Relaxed structures: LaScO3/KTa0.5Sb0.5O3 on GdScO3(001)

Each layer is strained to the substrate's lattice, and an alloy is one ordered cell. In a superlattice, the layers' middles were held while the interfaces relaxed.

A superlattice of the two layers (K11La13O72Sb5Sc13Ta6), relaxed in r2SCAN:
120
Lattice="5.601 0 0 0 5.601 0 -0.0032 0 48.7367" pbc="T T T"
Ta 5.562 0.03 0.002
O 0.103 5.6 1.946
K 2.816 0.027 1.989
O 2.721 2.81 2.039
K 5.583 2.826 1.992
O 4.214 1.401 3.935
O 4.213 4.217 3.938
Sb 0.007 0.009 3.993
O 1.395 1.402 3.998
Ta 2.791 2.811 3.953
O 1.399 4.22 4.002
K 2.803 0.005 5.971
O 5.587 0.005 5.973
O 2.814 2.804 5.979
K 5.598 2.805 5.97
Ta 5.6 0 7.957
O 1.399 1.4 7.957
O 4.199 1.4 7.957
Sb 2.799 2.8 7.957
O 1.399 4.201 7.957
O 4.199 4.201 7.957
K 2.799 0 9.946
O 5.6 0 9.945
O 2.799 2.8 9.947
K 5.6 2.8 9.946
Sb 5.599 0 11.935
O 1.398 1.4 11.935
O 4.199 1.4 11.935
Ta 2.799 2.8 11.935
O 1.398 4.201 11.935
O 4.199 4.201 11.935
K 2.798 0 13.925
O 5.599 0 13.925
O 2.799 2.801 13.924
K 5.599 2.801 13.925
Ta -0.001 0.003 15.902
O 1.388 1.402 15.891
O 4.194 1.403 15.93
Sb 2.789 2.804 15.908
O 1.388 4.205 15.89
O 4.193 4.206 15.93
O 0.054 0.003 17.912
K 2.786 0.014 17.874
O 2.717 2.808 17.884
K 5.591 2.807 17.891
O 4.163 1.395 19.793
O 4.163 4.23 19.806
Sb 5.573 0.017 19.888
Ta 2.815 2.835 19.897
O 1.414 1.373 20.035
O 1.414 4.249 20.027
O 2.971 2.743 21.807
O 5.316 5.595 21.826
K 0.016 2.858 21.988
La 2.782 0.18 22.086
O 1.798 4.523 23.674
O 1.27 1.551 23.751
Sc 2.797 2.791 24.006
Sc 0.067 5.552 23.988
O 3.973 1.1 24.201
O 4.468 3.942 24.428
O 0.494 0.098 26.042
La 5.581 2.58 26.016
O 2.324 2.936 26.042
La 2.874 5.402 25.989
O 3.947 1.126 27.651
O 4.494 3.911 27.684
Sc 2.823 2.801 28.093
Sc 0.004 5.592 28.089
O 1.151 1.66 28.503
O 1.677 4.462 28.512
La 2.741 0.211 30.145
La 0.067 3.011 30.136
O 3.325 2.655 30.156
O 5.084 5.461 30.153
O 1.135 1.665 31.785
O 1.659 4.465 31.785
Sc 5.598 0 32.21
Sc 2.797 2.8 32.21
O 3.936 1.136 32.636
O 4.459 3.936 32.636
O 0.516 0.14 34.276
La 5.536 2.589 34.276
O 2.278 2.94 34.276
La 2.859 5.389 34.276
O 3.936 1.136 35.917
O 4.459 3.936 35.917
Sc 5.598 0 36.342
Sc 2.797 2.8 36.342
O 1.135 1.665 36.767
O 1.659 4.465 36.767
La 2.736 0.212 38.408
O 3.316 2.661 38.408
La 0.058 3.012 38.408
O 5.079 5.461 38.408
O 1.132 1.664 40.055
O 1.66 4.466 40.051
Sc 2.801 2.797 40.462
Sc 5.591 5.597 40.461
O 3.933 1.131 40.901
O 4.46 3.932 40.902
O 0.495 0.123 42.526
La 5.542 2.577 42.539
O 2.292 2.933 42.521
La 2.848 5.377 42.533
O 3.888 1.069 44.24
O 4.505 3.874 44.261
Sc 2.766 2.774 44.58
Sc 0.022 5.576 44.57
O 1.05 1.723 44.918
O 1.73 4.525 44.938
La 2.804 0.085 46.644
O 3.177 2.7 46.606
La 5.554 2.855 46.648
O 5.238 5.587 46.645
O 1.432 1.309 48.303
O 1.277 4.2 48.299
O 4.098 4.39 48.649
O 4.379 1.535 48.679
Sc 2.791 2.828 48.725
